Relaxed surfaces of Ge (P2/m)

Miller indices refer to the conventional cell with roughly a = 8.0 Å, b = 4.0 Å, c = 38.8 Å, beta = 92.9°. A slab's termination, or an adsorbate's site, needn't be the most stable one. Unless it was free, the lattice is the bulk crystal's, which may come from another functional.

A (001) slab (Ge108), relaxed in r2SCAN+rVV10 with the first 84 atoms held:
108
Lattice="7.941 0 0 0 7.972 0 0 0 51.0548" pbc="T T F"
Ge 0 4.029 11.227
Ge 3.97 4.029 11.227
Ge 0 7.929 11.227
Ge 3.97 7.929 11.227
Ge 1.985 4.017 12.649
Ge 5.956 4.017 12.649
Ge 1.985 7.941 12.65
Ge 5.956 7.941 12.65
Ge 1.985 1.993 14.036
Ge 5.956 1.993 14.036
Ge 1.985 5.979 14.097
Ge 5.956 5.979 14.097
Ge 0 1.993 15.467
Ge 3.97 1.993 15.467
Ge 0 5.979 15.51
Ge 3.97 5.979 15.51
Ge 0 0.01 16.905
Ge 3.97 0.01 16.905
Ge 0 3.976 16.905
Ge 3.97 3.976 16.905
Ge 1.985 0.007 18.326
Ge 5.956 0.007 18.326
Ge 1.985 3.978 18.327
Ge 5.956 3.978 18.327
Ge 1.985 5.979 19.736
Ge 5.956 5.979 19.736
Ge 1.985 1.993 19.751
Ge 5.956 1.993 19.751
Ge 0 1.992 21.17
Ge 3.97 1.992 21.17
Ge 0 5.98 21.16
Ge 3.97 5.98 21.16
Ge 0 3.988 22.58
Ge 3.97 3.988 22.58
Ge 0 7.97 22.583
Ge 3.97 7.97 22.583
Ge 1.985 3.988 24.001
Ge 5.956 3.988 24.001
Ge 1.985 7.971 24.005
Ge 5.956 7.971 24.005
Ge 1.985 1.995 25.418
Ge 5.956 1.995 25.418
Ge 1.985 5.978 25.421
Ge 5.956 5.978 25.421
Ge 0 1.996 26.84
Ge 3.97 1.996 26.84
Ge 0 5.977 26.843
Ge 3.97 5.977 26.843
Ge 0 0.001 28.253
Ge 3.97 0.001 28.253
Ge 0 3.986 28.263
Ge 3.97 3.986 28.263
Ge 1.985 0.001 29.672
Ge 5.956 0.001 29.672
Ge 1.985 3.986 29.687
Ge 5.956 3.986 29.687
Ge 1.985 1.986 31.097
Ge 5.956 1.986 31.097
Ge 1.985 5.987 31.096
Ge 5.956 5.987 31.096
Ge 0 1.983 32.518
Ge 3.97 1.983 32.518
Ge 0 5.99 32.518
Ge 3.97 5.99 32.518
Ge 0 3.987 33.913
Ge 3.97 3.987 33.913
Ge 0 0.001 33.956
Ge 3.97 0.001 33.956
Ge 1.985 3.987 35.326
Ge 5.956 3.987 35.326
Ge 1.985 0.001 35.386
Ge 5.956 0.001 35.386
Ge 1.985 2.025 36.773
Ge 5.956 2.025 36.773
Ge 1.985 5.949 36.773
Ge 5.956 5.949 36.773
Ge 0 2.037 38.195
Ge 3.97 2.037 38.195
Ge 0 5.937 38.196
Ge 3.97 5.937 38.196
Ge 0 0.001 39.522
Ge 3.97 0.001 39.522
Ge 0 3.987 39.699
Ge 3.97 3.987 39.699
Ge 5.405 0.04 6.717
Ge 1.434 3.945 6.717
Ge 2.967 0.007 7.517
Ge 6.937 3.978 7.517
Ge 1.989 5.864 8.277
Ge 5.959 6.093 8.277
Ge 5.957 1.893 8.365
Ge 1.987 2.092 8.365
Ge 0.025 1.939 9.84
Ge 3.996 2.046 9.84
Ge 4.003 5.93 9.75
Ge 0.033 6.028 9.75
Ge 1.985 0.091 40.913
Ge 5.956 0.091 40.913
Ge 1.985 3.942 41.17
Ge 5.956 3.942 41.17
Ge 1.987 6.057 42.484
Ge 5.957 6.057 42.484
Ge 1.985 1.898 42.577
Ge 5.956 1.898 42.577
Ge 0.002 7.182 43.327
Ge 3.972 7.182 43.327
Ge 0 1.557 44.098
Ge 3.971 1.557 44.098

A (017) slab (Ge216), relaxed in r2SCAN+rVV10 with the first 108 atoms held:
216
Lattice="7.972 0 0 -1.9936 47.7157 0 0 0 24.9092" pbc="T T F"
Ge 1.881 16.359 10.178
Ge 6.088 16.359 10.177
Ge 3.985 19.77 10.179
Ge -0.001 19.913 10.282
Ge 2.023 23.304 10.27
Ge 5.947 23.304 10.27
Ge -0.001 26.751 10.297
Ge 3.985 26.786 10.322
Ge 1.985 30.232 10.35
Ge 5.986 30.231 10.349
Ge -0.001 33.699 10.392
Ge 3.986 33.691 10.386
Ge 1.994 37.157 10.427
Ge 5.977 37.16 10.429
Ge 0.002 40.621 10.467
Ge 3.984 40.623 10.469
Ge 1.993 44.091 10.512
Ge 5.979 44.079 10.503
Ge -0.01 47.549 10.547
Ge 3.996 47.549 10.547
Ge 0.001 3.321 10.604
Ge 3.987 3.272 10.569
Ge 2.037 6.761 10.627
Ge 5.937 6.761 10.627
Ge 0.002 10.124 10.594
Ge 3.987 10.324 10.737
Ge 1.301 13.877 10.841
Ge 6.671 13.876 10.841
Ge 3.985 17.429 10.944
Ge -0.002 17.629 11.088
Ge 2.035 20.992 11.055
Ge 5.935 20.992 11.055
Ge -0.001 24.432 11.078
Ge 3.985 24.48 11.113
Ge 1.982 27.92 11.135
Ge 5.989 27.919 11.135
Ge -0.001 31.389 11.179
Ge 3.986 31.377 11.17
Ge 1.995 34.846 11.213
Ge 5.976 34.847 11.215
Ge 0.002 38.309 11.252
Ge 3.984 38.311 11.254
Ge 1.992 41.777 11.296
Ge 5.98 41.769 11.29
Ge -0.007 45.237 11.333
Ge 3.994 45.236 11.332
Ge 0.001 1.002 11.384
Ge 3.987 0.967 11.36
Ge 2.025 4.448 11.412
Ge 5.949 4.449 11.412
Ge 0.001 7.839 11.4
Ge 3.987 7.983 11.502
Ge 1.884 11.394 11.504
Ge 6.091 11.393 11.504
Ge 1.881 14.047 13.405
Ge 6.088 14.046 13.405
Ge 3.985 17.457 13.407
Ge -0.001 17.601 13.51
Ge 2.023 20.991 13.497
Ge 5.947 20.992 13.497
Ge -0.001 24.438 13.525
Ge 3.985 24.473 13.55
Ge 1.985 27.919 13.577
Ge 5.986 27.919 13.576
Ge -0.001 31.386 13.619
Ge 3.986 31.378 13.613
Ge 1.994 34.844 13.655
Ge 5.977 34.847 13.657
Ge 0.002 38.308 13.695
Ge 3.984 38.31 13.696
Ge 1.993 41.778 13.739
Ge 5.979 41.767 13.731
Ge 0.001 1.008 13.831
Ge 3.987 0.96 13.796
Ge 0.002 7.811 13.821
Ge -0.01 45.236 13.774
Ge 3.996 45.236 13.774
Ge 2.037 4.448 13.854
Ge 5.937 4.448 13.854
Ge 3.987 8.011 13.965
Ge 1.301 11.564 14.069
Ge 6.671 11.563 14.068
Ge 3.985 15.116 14.172
Ge -0.002 15.316 14.315
Ge 2.035 18.679 14.282
Ge 5.935 18.679 14.283
Ge -0.001 22.119 14.305
Ge 3.985 22.168 14.34
Ge 1.982 25.607 14.362
Ge 5.989 25.607 14.362
Ge -0.001 29.076 14.406
Ge 3.986 29.065 14.398
Ge 1.995 32.533 14.441
Ge 5.976 32.535 14.442
Ge 0.002 35.996 14.48
Ge 3.984 35.999 14.482
Ge 1.992 39.465 14.523
Ge 5.98 39.456 14.517
Ge 2.025 2.136 14.639
Ge 5.949 2.136 14.639
Ge 0.001 5.527 14.627
Ge -0.007 42.924 14.56
Ge 3.994 42.924 14.56
Ge 1.993 46.37 14.587
Ge 5.979 46.405 14.612
Ge 3.987 5.67 14.73
Ge 1.884 9.081 14.732
Ge 6.091 9.081 14.731
Ge 4.008 21.918 6.538
Ge 6.01 18.375 6.587
Ge 5.995 25.48 6.638
Ge 0.035 28.997 6.649
Ge 2.034 32.484 6.69
Ge 3.937 35.962 6.706
Ge 1.993 39.421 6.7
Ge 1.994 46.533 6.83
Ge 5.98 46.527 6.836
Ge 3.995 5.716 6.897
Ge 0.007 5.762 6.939
Ge 4.017 12.775 7.099
Ge 0.024 12.654 7.276
Ge 2.008 18.401 7.505
Ge -0.058 22.057 7.534
Ge 1.901 25.538 7.555
Ge 3.895 29.048 7.629
Ge 5.889 32.548 7.647
Ge -0.119 19.624 7.749
Ge 4.143 19.645 7.712
Ge 0.043 36.023 7.681
Ge 5.994 39.469 7.659
Ge -0.004 42.955 7.707
Ge 3.986 42.953 7.688
Ge 1.99 2.112 7.847
Ge 1.205 16.114 7.771
Ge 6.628 16.221 7.801
Ge 2.145 23.103 7.757
Ge 5.79 23.23 7.765
Ge 4.089 26.615 7.799
Ge -0.185 26.777 7.81
Ge 6.095 30.114 7.834
Ge 5.993 2.112 7.856
Ge 2.055 9.049 7.882
Ge 5.947 9.056 7.906
Ge 1.811 30.28 7.86
Ge 0.121 33.587 7.874
Ge 3.801 33.771 7.901
Ge 5.823 37.054 7.919
Ge 2.142 37.225 7.92
Ge 0.17 40.548 7.974
Ge 3.841 40.546 7.962
Ge 1.995 44.308 7.983
Ge 5.972 44.307 7.989
Ge 0.006 3.52 8.085
Ge 3.991 3.492 8.052
Ge 2.03 6.627 8.138
Ge 5.96 6.63 8.139
Ge 0.017 10.329 8.07
Ge 6.026 13.804 8.105
Ge 0.003 47.409 8.057
Ge 3.987 47.411 8.058
Ge 3.996 10.506 8.231
Ge 2.007 13.743 8.168
Ge 5.965 11.697 16.742
Ge 3.976 14.934 16.679
Ge 1.946 11.636 16.804
Ge -0.017 15.111 16.839
Ge 2.012 18.81 16.77
Ge 5.942 18.813 16.772
Ge -0.006 21.92 16.824
Ge 3.981 21.948 16.857
Ge 1.991 25.745 16.851
Ge 5.976 25.747 16.852
Ge 0.006 28.849 16.921
Ge 3.983 28.847 16.926
Ge 2.138 32.61 16.947
Ge 5.809 32.608 16.935
Ge 2.025 16.384 17.003
Ge 5.917 16.391 17.027
Ge 3.837 35.931 16.989
Ge 0.155 36.102 16.99
Ge 2.177 39.385 17.008
Ge 5.857 39.568 17.035
Ge 4.168 42.876 17.05
Ge 2.182 2.21 17.144
Ge 1.344 9.219 17.108
Ge 6.767 9.326 17.138
Ge 1.979 23.328 17.054
Ge 5.982 23.328 17.062
Ge -0.117 43.041 17.076
Ge -1.809 46.379 17.099
Ge 1.889 46.54 17.11
Ge 5.827 2.337 17.152
Ge 0.119 5.816 17.16
Ge 3.829 5.795 17.197
Ge 1.993 30.203 17.221
Ge 5.982 30.2 17.202
Ge 5.936 37.132 17.228
Ge -0.015 33.687 17.25
Ge 0.09 40.607 17.262
Ge 2.084 44.107 17.28
Ge 0.058 3.383 17.375
Ge 5.964 7.039 17.405
Ge 4.077 47.618 17.354
Ge -0.024 12.786 17.634
Ge 3.955 12.665 17.811
Ge -0.007 19.678 17.97
Ge 3.977 19.724 18.012
Ge -0.002 26.628 18.073
Ge 3.984 26.622 18.079
Ge 3.985 33.735 18.209
Ge 2.041 37.193 18.203
Ge 3.945 40.672 18.22
Ge 1.962 7.065 18.322
Ge 5.943 44.159 18.26
Ge -0.017 47.675 18.271
Ge 3.964 3.522 18.371

A (21-1) slab (Ge216), relaxed in r2SCAN+rVV10 with the first 80 atoms held:
216
Lattice="11.2522 0 0 -4.2145 38.811 0 0 0 25.1087" pbc="T T F"
Ge -1.389 17.403 10.525
Ge 4.234 17.405 10.521
Ge 1.423 14.561 10.626
Ge 7.048 14.575 10.625
Ge 9.372 0.136 10.66
Ge 4.243 11.731 10.736
Ge 9.854 11.732 10.721
Ge 1.422 8.925 10.83
Ge 7.049 8.865 10.832
Ge 4.205 6.057 10.904
Ge 1.422 3.099 11.041
Ge 7.048 3.345 11.032
Ge 9.892 6.058 10.964
Ge -0.008 33.058 11.333
Ge 2.836 35.772 11.266
Ge -2.791 36.018 11.256
Ge 5.679 33.06 11.394
Ge -2.791 30.192 11.467
Ge 2.835 30.252 11.465
Ge 4.727 0.17 11.637
Ge 0.029 27.385 11.576
Ge 5.641 27.385 11.562
Ge 2.835 24.542 11.672
Ge 8.461 24.556 11.671
Ge 0.02 21.713 11.773
Ge 5.65 21.711 11.776
Ge 2.833 18.878 11.876
Ge 8.462 18.874 11.879
Ge 0.022 16.035 11.98
Ge 5.647 16.045 11.979
Ge 2.84 13.203 12.088
Ge 8.455 13.203 12.077
Ge 5.648 10.346 12.186
Ge 0.021 10.388 12.185
Ge 2.812 7.529 12.266
Ge 8.483 7.531 12.31
Ge 8.382 1.832 12.416
Ge 0.022 4.606 12.394
Ge 5.647 4.783 12.388
Ge 4.169 37.382 12.536
Ge 2.912 1.837 12.572
Ge 1.434 34.436 12.721
Ge 7.06 34.612 12.714
Ge -1.3 37.387 12.692
Ge -1.401 31.688 12.799
Ge 4.269 31.689 12.842
Ge 7.06 28.831 12.924
Ge 1.434 28.873 12.922
Ge -1.374 26.015 13.031
Ge 4.242 26.016 13.021
Ge 1.434 23.174 13.129
Ge 7.06 23.184 13.128
Ge -1.381 20.344 13.23
Ge 4.248 20.341 13.233
Ge 1.432 17.507 13.332
Ge 7.061 17.505 13.336
Ge -1.379 14.663 13.437
Ge 4.246 14.677 13.436
Ge 6.569 0.238 13.472
Ge 1.441 11.833 13.547
Ge 7.052 11.833 13.532
Ge 4.247 8.967 13.644
Ge 9.872 9.027 13.641
Ge 1.403 6.159 13.715
Ge 4.246 3.447 13.843
Ge 7.09 6.16 13.776
Ge 9.872 3.201 13.853
Ge -2.81 33.16 14.144
Ge 0.034 35.874 14.077
Ge 5.659 36.119 14.067
Ge 2.876 33.162 14.205
Ge 5.659 30.294 14.279
Ge 0.033 30.354 14.276
Ge 1.925 0.272 14.448
Ge -2.773 27.487 14.387
Ge 2.839 27.487 14.373
Ge 0.033 24.643 14.484
Ge 5.659 24.658 14.482
Ge 2.848 21.813 14.587
Ge 8.47 21.815 14.584
Ge -1.92 31.06 6.92
Ge 4.51 31.917 6.863
Ge 1.876 35.084 7.004
Ge -1.002 26.172 7.101
Ge 6.612 22.512 7.242
Ge 1.775 23.397 7.22
Ge 7.449 17.748 7.421
Ge 10.054 1.514 7.528
Ge 1.081 16.863 7.495
Ge 3.834 14.114 7.607
Ge 6.132 33.689 7.623
Ge 4.667 9.152 7.786
Ge 0.581 27.982 7.842
Ge 7.658 29.359 7.798
Ge 1.103 5.401 7.941
Ge 7.368 6.331 7.873
Ge 0.977 0.146 8.045
Ge 3.503 25.064 7.967
Ge 4.908 20.825 8.122
Ge 3.209 37.066 8.051
Ge -2.077 19.493 8.165
Ge -0.709 15.287 8.329
Ge 4.939 3.598 8.441
Ge 2.202 12.362 8.425
Ge -2.942 32.82 8.446
Ge 2.786 33.055 8.369
Ge 10.449 3.734 8.492
Ge 6.304 10.936 8.499
Ge 5.502 30.276 8.543
Ge 5.395 35.86 8.466
Ge 7.9 0.623 8.645
Ge 9.199 7.951 8.597
Ge -2.716 27.214 8.639
Ge -0.184 30.202 8.554
Ge 0.052 24.509 8.711
Ge 2.767 27.28 8.705
Ge 0.23 35.382 8.737
Ge 2.756 21.725 8.85
Ge 5.684 24.297 8.784
Ge 8.337 21.676 8.89
Ge 0.08 18.659 8.968
Ge 5.741 18.708 9.015
Ge 2.797 15.887 9.101
Ge 8.347 16.062 9.079
Ge -0.011 13.092 9.153
Ge 5.553 13.173 9.196
Ge 2.936 10.189 9.29
Ge 8.507 10.214 9.273
Ge 0.169 7.254 9.427
Ge 5.668 7.455 9.383
Ge 2.861 4.423 9.535
Ge 8.442 4.746 9.506
Ge 5.752 1.663 9.694
Ge 6.969 37.302 9.671
Ge 0.012 1.585 9.834
Ge 1.399 31.613 9.871
Ge -1.602 34.339 9.86
Ge 4.194 34.262 9.943
Ge 1.379 37.142 9.868
Ge 4.234 28.776 10.044
Ge 7.035 25.906 10.124
Ge -1.414 28.709 10.136
Ge 7.002 31.528 10.07
Ge -1.358 23.108 10.21
Ge 1.427 20.244 10.333
Ge 1.368 25.851 10.26
Ge 4.216 23.051 10.356
Ge 7.052 20.242 10.462
Ge 0.029 18.977 14.646
Ge 5.713 13.367 14.849
Ge 2.865 16.167 14.753
Ge 5.655 18.975 14.776
Ge 8.44 16.11 14.899
Ge 0.079 7.69 15.039
Ge 8.495 10.51 14.973
Ge 0.047 13.313 14.984
Ge 2.848 10.443 15.065
Ge 5.703 2.077 15.24
Ge 8.684 4.879 15.249
Ge 2.887 4.957 15.166
Ge 5.682 7.605 15.238
Ge 7.069 37.634 15.275
Ge 0.113 1.916 15.438
Ge 1.33 37.556 15.415
Ge -1.361 34.473 15.603
Ge 4.22 34.796 15.574
Ge 1.414 31.764 15.726
Ge 6.912 31.965 15.682
Ge -1.426 29.005 15.835
Ge 4.145 29.03 15.818
Ge 1.529 26.046 15.913
Ge -1.266 23.156 16.029
Ge 4.285 23.331 16.007
Ge 7.093 26.127 15.955
Ge 1.34 20.511 16.094
Ge 7.001 20.56 16.14
Ge -1.255 17.543 16.219
Ge 1.398 14.922 16.325
Ge 4.325 17.494 16.259
Ge 6.852 3.837 16.372
Ge 4.315 11.938 16.404
Ge 7.03 14.71 16.398
Ge 9.798 12.005 16.469
Ge -2.117 31.268 16.512
Ge -0.819 38.595 16.464
Ge 1.687 3.359 16.642
Ge 1.58 8.943 16.565
Ge 7.266 9.016 16.555
Ge 0.778 28.283 16.61
Ge -3.368 35.484 16.616
Ge 4.296 6.164 16.74
Ge 10.024 6.399 16.663
Ge 4.88 26.857 16.684
Ge 2.142 35.62 16.668
Ge 7.791 23.932 16.78
Ge -2.093 19.725 16.944
Ge 2.173 18.394 16.987
Ge 10.319 0.262 17.063
Ge 3.872 2.152 17.057
Ge 3.579 14.155 17.142
Ge -0.286 32.888 17.235
Ge 5.978 33.818 17.168
Ge -0.576 9.86 17.31
Ge 6.5 11.236 17.266
Ge 2.415 30.067 17.322
Ge 0.95 5.53 17.486
Ge 3.248 25.104 17.502
Ge 6.001 22.356 17.613
Ge -2.972 37.705 17.581
Ge -0.367 21.471 17.688
Ge 5.306 15.821 17.888
Ge 0.469 16.707 17.867
Ge 8.084 13.047 18.007
Ge 5.206 4.135 18.105
Ge 2.572 7.301 18.246
Ge 9.001 8.159 18.189

A (001) slab (Ge108), relaxed in r2SCAN+rVV10:
108
Lattice="7.941 0 0 0 7.972 0 0 0 52.6867" pbc="T T F"
Ge 0 1.335 6.763
Ge 0 6.633 6.758
Ge 1.393 1.937 8.703
Ge 6.548 1.937 8.703
Ge 1.393 6.035 8.701
Ge 6.548 6.035 8.701
Ge 1.86 3.986 9.957
Ge 6.081 3.986 9.957
Ge 1.967 7.971 10.054
Ge 5.974 7.971 10.054
Ge 3.97 3.986 11.274
Ge 3.97 -0.001 11.433
Ge 0 0 11.512
Ge 0 3.986 11.544
Ge 3.97 2.029 12.794
Ge 3.97 5.942 12.794
Ge 0 1.993 12.929
Ge 0 5.979 12.928
Ge 2.019 2.003 14.282
Ge 5.922 2.003 14.282
Ge 2.019 5.969 14.282
Ge 5.922 5.969 14.282
Ge 2.02 0 15.688
Ge 5.921 0 15.688
Ge 2.003 3.986 15.709
Ge 5.938 3.986 15.709
Ge 0 0 17.08
Ge 3.97 0 17.146
Ge 0 3.986 17.109
Ge 3.97 3.986 17.147
Ge 0 1.986 18.519
Ge 0 5.986 18.519
Ge 3.97 1.992 18.556
Ge 3.97 5.98 18.556
Ge 1.976 1.99 19.959
Ge 5.965 1.99 19.959
Ge 1.976 5.981 19.959
Ge 5.965 5.981 19.959
Ge 1.98 0 21.378
Ge 5.961 0 21.378
Ge 1.978 3.986 21.373
Ge 5.963 3.986 21.373
Ge 0 0 22.804
Ge 3.97 -0.001 22.794
Ge 0 3.986 22.802
Ge 3.97 3.986 22.789
Ge 0 1.993 24.216
Ge 3.97 1.994 24.21
Ge 0 5.978 24.217
Ge 3.97 5.977 24.211
Ge 1.986 1.993 25.635
Ge 5.955 1.993 25.635
Ge 1.986 5.978 25.636
Ge 5.955 5.978 25.636
Ge 1.985 0 27.051
Ge 5.956 0 27.051
Ge 1.984 3.985 27.052
Ge 5.957 3.985 27.052
Ge 0 0.001 28.476
Ge 3.97 0 28.47
Ge 0 3.984 28.477
Ge 3.97 3.985 28.471
Ge 0 1.992 29.898
Ge 3.97 1.992 29.885
Ge 0 5.979 29.892
Ge 3.97 5.979 29.883
Ge 1.993 1.992 31.314
Ge 5.948 1.992 31.314
Ge 1.99 5.979 31.309
Ge 5.951 5.979 31.309
Ge 1.994 3.988 32.728
Ge 5.947 3.988 32.728
Ge 1.994 7.969 32.728
Ge 5.947 7.969 32.728
Ge 0 3.986 34.131
Ge 0 7.971 34.131
Ge 3.97 3.993 34.168
Ge 3.97 7.965 34.168
Ge 0 1.993 35.54
Ge 0 5.979 35.54
Ge 3.97 1.993 35.578
Ge 3.97 5.979 35.607
Ge 1.967 1.993 36.977
Ge 5.974 1.993 36.977
Ge 1.951 5.979 36.998
Ge 5.99 5.979 36.998
Ge 1.952 0.01 38.405
Ge 5.989 0.01 38.405
Ge 1.952 3.975 38.405
Ge 5.989 3.975 38.405
Ge 3.97 -0.001 39.759
Ge 3.97 3.986 39.758
Ge 0 0.036 39.892
Ge 0 3.949 39.893
Ge 3.97 1.993 41.143
Ge 3.97 5.978 41.175
Ge 0 5.979 41.253
Ge 0 1.993 41.413
Ge 2.004 5.979 42.633
Ge 5.937 5.979 42.633
Ge 2.11 1.992 42.729
Ge 5.831 1.992 42.729
Ge 2.578 4.041 43.984
Ge 5.363 4.041 43.984
Ge 2.578 7.916 43.986
Ge 5.363 7.916 43.986
Ge 3.97 4.644 45.924
Ge 3.97 7.318 45.928

A (21-1) slab (Ge216), relaxed in r2SCAN+rVV10 with the first 80 atoms held:
216
Lattice="11.2522 0 0 -4.2145 38.811 0 0 0 25.1807" pbc="T T F"
Ge -1.414 17.202 10.557
Ge 4.215 17.199 10.561
Ge 1.4 14.371 10.661
Ge 7.027 14.357 10.662
Ge -0.491 38.743 10.696
Ge 4.206 11.528 10.757
Ge 9.847 11.528 10.772
Ge 9.809 5.853 10.94
Ge 1.401 8.661 10.868
Ge 7.026 8.721 10.866
Ge 4.244 5.855 11
Ge 7.027 2.895 11.077
Ge 1.4 3.141 11.068
Ge -2.812 35.568 11.302
Ge 2.813 35.814 11.292
Ge 0.031 32.856 11.43
Ge 5.596 32.854 11.369
Ge -2.813 30.048 11.501
Ge 2.813 29.988 11.503
Ge -0.007 27.181 11.598
Ge 5.633 27.181 11.612
Ge 8.439 24.338 11.708
Ge 2.813 24.352 11.707
Ge 6.116 38.777 11.673
Ge 0.002 21.507 11.812
Ge 5.624 21.51 11.809
Ge 2.814 18.671 11.915
Ge 8.438 18.674 11.912
Ge -0.001 15.841 12.015
Ge 5.626 15.831 12.016
Ge 2.807 13 12.113
Ge 8.444 12.999 12.124
Ge 0 10.142 12.222
Ge 5.625 10.184 12.221
Ge 2.835 7.327 12.346
Ge 8.417 7.325 12.302
Ge 5.626 4.402 12.43
Ge -0.001 4.579 12.424
Ge 2.734 1.628 12.452
Ge 8.517 1.633 12.608
Ge -1.479 37.178 12.572
Ge 4.304 37.183 12.728
Ge 4.203 31.484 12.835
Ge 7.038 34.232 12.757
Ge 1.412 34.409 12.75
Ge -1.379 31.486 12.878
Ge 1.412 28.627 12.96
Ge 7.038 28.669 12.958
Ge -1.406 25.812 13.057
Ge 4.23 25.811 13.067
Ge 1.412 22.98 13.164
Ge 7.038 22.97 13.165
Ge -1.4 20.137 13.269
Ge 4.224 20.14 13.266
Ge 1.413 17.301 13.372
Ge 7.036 17.304 13.368
Ge 0.921 0.034 13.508
Ge -1.402 14.473 13.472
Ge 4.225 14.459 13.473
Ge 1.404 11.63 13.568
Ge 7.045 11.63 13.583
Ge 4.224 8.823 13.677
Ge 9.851 8.763 13.68
Ge 1.442 5.957 13.812
Ge 7.007 5.955 13.751
Ge 4.224 2.997 13.889
Ge 9.85 3.243 13.879
Ge 5.638 35.67 14.113
Ge 0.011 35.916 14.103
Ge -2.772 32.958 14.241
Ge 2.794 32.956 14.18
Ge 0.011 30.09 14.315
Ge 5.637 30.15 14.312
Ge -2.809 27.283 14.409
Ge 2.831 27.283 14.423
Ge 7.529 0.068 14.484
Ge 5.637 24.44 14.52
Ge 0.011 24.454 14.518
Ge 2.822 21.612 14.62
Ge 8.452 21.609 14.624
Ge 1.739 34.672 6.939
Ge 6.609 28.075 7.048
Ge 1.761 29.001 7.086
Ge 7.44 23.244 7.238
Ge 7.404 34.858 7.155
Ge 0.953 22.333 7.276
Ge -2.05 30.823 7.326
Ge 6.589 16.64 7.477
Ge 1.805 17.52 7.458
Ge 3.304 36.72 7.484
Ge 7.46 11.864 7.653
Ge 1.012 10.935 7.788
Ge 3.481 30.72 7.833
Ge -2.188 36.63 7.813
Ge 4.871 26.375 7.914
Ge 10.206 3.113 7.966
Ge 4.703 3.28 7.963
Ge -2.116 24.983 8.006
Ge 3.517 19.276 8.198
Ge -0.745 20.64 8.154
Ge 3.479 7.869 8.315
Ge 9.173 13.622 8.426
Ge 4.872 14.945 8.364
Ge -2.794 32.903 8.445
Ge -0.028 35.585 8.428
Ge 5.465 35.803 8.435
Ge 2.709 32.955 8.539
Ge 0.806 4.879 8.564
Ge -0.748 9.286 8.566
Ge 5.639 29.827 8.612
Ge -0.037 30.044 8.579
Ge 8.3 27.173 8.71
Ge 2.713 27.252 8.67
Ge 6.371 5.016 8.753
Ge 0.031 24.127 8.824
Ge 5.713 24.24 8.803
Ge 2.679 21.463 8.912
Ge 8.362 21.548 8.889
Ge 3.218 38.716 8.881
Ge 0.089 18.51 9.04
Ge 5.676 18.453 9.002
Ge -2.48 38.743 9.033
Ge 2.724 15.836 9.123
Ge 8.329 15.81 9.123
Ge 0.076 12.786 9.248
Ge 5.716 12.816 9.229
Ge 2.822 10.019 9.331
Ge 8.35 10.176 9.328
Ge 0.042 7.103 9.433
Ge 5.603 7.275 9.438
Ge 3.001 4.318 9.517
Ge 5.551 1.506 9.606
Ge 8.559 4.218 9.569
Ge -0.076 1.624 9.786
Ge 1.4 37.118 9.753
Ge 7.027 31.415 9.93
Ge 4.246 34.28 9.945
Ge 7.059 37.021 9.917
Ge 1.385 31.411 10.04
Ge -1.345 34.159 9.957
Ge -1.4 28.568 10.074
Ge 1.407 25.725 10.153
Ge 4.228 28.53 10.176
Ge 4.219 22.883 10.266
Ge 7.04 25.713 10.289
Ge 7.034 20.044 10.363
Ge -1.412 22.864 10.393
Ge 1.4 20.033 10.497
Ge 5.638 18.777 14.683
Ge 8.45 15.947 14.788
Ge 0.004 18.767 14.818
Ge -0.002 13.098 14.891
Ge 2.819 15.928 14.915
Ge 2.81 10.281 15.004
Ge 5.631 13.086 15.027
Ge 5.653 7.4 15.14
Ge 8.438 10.243 15.107
Ge 2.792 4.531 15.236
Ge 8.383 4.652 15.224
Ge -0.022 1.79 15.264
Ge 0.011 7.396 15.251
Ge 5.638 1.693 15.428
Ge 7.114 37.187 15.395
Ge -1.521 34.593 15.612
Ge 1.486 37.305 15.574
Ge 1.434 31.536 15.742
Ge 6.996 31.708 15.748
Ge 4.036 34.493 15.664
Ge 4.216 28.792 15.85
Ge 6.961 26.025 15.932
Ge -1.312 28.635 15.852
Ge 1.321 25.995 15.952
Ge 9.518 0.068 16.148
Ge 6.948 20.301 16.141
Ge -1.291 23.001 16.057
Ge 4.314 22.975 16.058
Ge 1.362 20.358 16.179
Ge 3.819 0.095 16.3
Ge -1.324 17.263 16.292
Ge 4.359 17.348 16.269
Ge 1.325 14.571 16.378
Ge 7.007 14.684 16.357
Ge 0.667 33.795 16.428
Ge -1.262 11.638 16.471
Ge 4.325 11.559 16.511
Ge 4.329 5.856 16.642
Ge 7.075 8.767 16.602
Ge 1.398 8.984 16.569
Ge 7.786 29.525 16.614
Ge 6.232 33.932 16.617
Ge 1.573 3.008 16.746
Ge 9.832 5.908 16.736
Ge 7.066 3.226 16.753
Ge 2.166 23.866 16.817
Ge -2.135 25.189 16.755
Ge 3.559 30.942 16.866
Ge 7.783 18.171 17.027
Ge 3.521 19.535 16.982
Ge 9.153 13.828 17.175
Ge 2.335 35.531 17.217
Ge -3.168 35.698 17.215
Ge 3.556 8.091 17.348
Ge 2.167 12.436 17.267
Ge 9.226 2.181 17.367
Ge 6.026 27.876 17.393
Ge -0.423 26.947 17.528
Ge 3.734 2.091 17.697
Ge 5.233 21.291 17.722
Ge 0.449 22.171 17.704
Ge 9.088 7.988 17.855
Ge -0.402 15.567 17.943
Ge 6.085 16.478 17.904
Ge -0.366 3.953 18.025
Ge 5.277 9.81 18.094
Ge 0.428 10.736 18.133
Ge 5.298 4.139 18.242
